Relaxed structures: I41/amd Sn(110) on Pm-3m HoTl(110)

6 cells of Sn(110) on 4 of HoTl(110), with [001] along [1-11]; the film is strained by +2.6% and −2.7% in the plane and +0.3% along its normal. The learned potential PET-MAD placed the film on the substrate, for up to three pairs of terminations. DFT then relaxed up to 6 Å on each side of the interface, with the rest of the substrate held and the rest of the film rigid, and the same atoms of each slab alone.

The interface (Ho20Sn36Tl20), relaxed in r2SCAN+rVV10:
76
Lattice="3.7311 5.2765 0 -11.1932 5.2765 0 0 0 38.4" pbc="T T F"
Tl -5.604 2.643 7.383
Tl -1.873 2.643 7.383
Tl 1.858 2.643 7.383
Tl -5.604 7.92 7.383
Ho -0.007 0.007 7.488
Ho -7.469 5.284 7.488
Ho -3.738 5.284 7.488
Ho -0.007 5.284 7.488
Ho -3.733 2.643 10.185
Ho -0.002 2.643 10.185
Tl -9.331 5.284 10.178
Tl -5.6 5.284 10.178
Tl -1.869 5.284 10.178
Tl 1.862 5.284 10.178
Ho -7.464 7.919 10.185
Ho -3.733 7.919 10.185
Ho 0 0 12.852
Tl -5.597 2.638 12.852
Tl -1.865 2.638 12.852
Tl 1.866 2.638 12.852
Ho -7.462 5.277 12.852
Ho -3.731 5.277 12.852
Ho 0 5.277 12.852
Tl -5.597 7.915 12.852
Tl -5.615 5.198 15.43
Tl -9.332 5.318 15.437
Ho -3.751 2.559 15.528
Ho 0.019 2.667 15.493
Tl -1.897 5.214 15.543
Ho -3.757 7.829 15.518
Ho -7.435 7.968 15.472
Tl 1.874 5.286 15.572
Ho -7.533 5.255 18.049
Tl -1.968 2.61 18.115
Tl -2.179 7.813 18.147
Tl -5.68 7.894 18.052
Tl -9.168 7.953 18.056
Ho 0.058 0.139 18.314
Ho -3.975 5.102 18.273
Ho -0.119 5.244 18.389
Sn 0.105 2.326 20.534
Sn -4.244 3.124 20.664
Sn -8.801 4.23 20.663
Sn 1.943 4.724 20.68
Sn -2.204 5.682 20.739
Sn -6.433 6.322 20.742
Sn -3.93 7.368 22.442
Sn 0.475 6.39 22.642
Sn -8.048 8.144 22.577
Sn -1.283 3.676 22.806
Sn -9.993 5.769 22.822
Sn -5.645 4.47 22.95
Sn -1.017 0.843 24.8
Sn 1.035 3.595 24.778
Sn -3.322 4.514 24.803
Sn -7.806 5.253 24.824
Sn -1.631 7.011 24.791
Sn -5.897 7.942 24.777
Sn -2.23 2.619 26.894
Sn -6.583 3.498 26.894
Sn -0.364 5.257 26.894
Sn -4.717 6.136 26.894
Sn -9.07 7.016 26.894
Sn -7.205 9.654 26.894
Sn -0.06 2.168 28.986
Sn -4.412 3.047 28.986
Sn 1.806 4.806 28.986
Sn -2.547 5.685 28.986
Sn -6.9 6.565 28.986
Sn -5.034 9.203 28.986
Sn -1.278 3.944 31.026
Sn -5.631 4.824 31.026
Sn -9.984 5.703 31.026
Sn 0.588 6.583 31.026
Sn -3.765 7.462 31.026
Sn -8.118 8.341 31.026

The strained slab of I41/amd Sn(110) alone (Sn36), relaxed in r2SCAN+rVV10:
36
Lattice="3.7311 5.2765 0 -11.1932 5.2765 0 0 0 24" pbc="T T F"
Sn 0.458 2.4 6.822
Sn -3.893 3.278 6.822
Sn -8.246 4.159 6.822
Sn 2.324 5.038 6.822
Sn -2.029 5.915 6.82
Sn -6.38 6.798 6.822
Sn -5.77 4.528 8.75
Sn -10.125 5.404 8.75
Sn 0.444 6.283 8.75
Sn -3.903 7.166 8.75
Sn -8.261 8.043 8.749
Sn -1.42 3.646 8.751
Sn -0.862 1.061 10.921
Sn 1.005 3.7 10.921
Sn -3.352 4.576 10.92
Sn -7.702 5.459 10.92
Sn -1.486 7.214 10.92
Sn -5.836 8.097 10.92
Sn -2.448 2.564 13.013
Sn -6.801 3.444 13.013
Sn -0.582 5.202 13.013
Sn -4.935 6.082 13.013
Sn -9.288 6.961 13.013
Sn -7.423 9.6 13.013
Sn -0.278 2.113 15.105
Sn -4.63 2.993 15.105
Sn 1.588 4.752 15.105
Sn -2.765 5.631 15.105
Sn -7.118 6.51 15.105
Sn -5.252 9.149 15.105
Sn -1.496 3.89 17.145
Sn -5.849 4.769 17.145
Sn -10.202 5.649 17.145
Sn 0.37 6.528 17.145
Sn -3.983 7.408 17.145
Sn -8.336 8.287 17.145
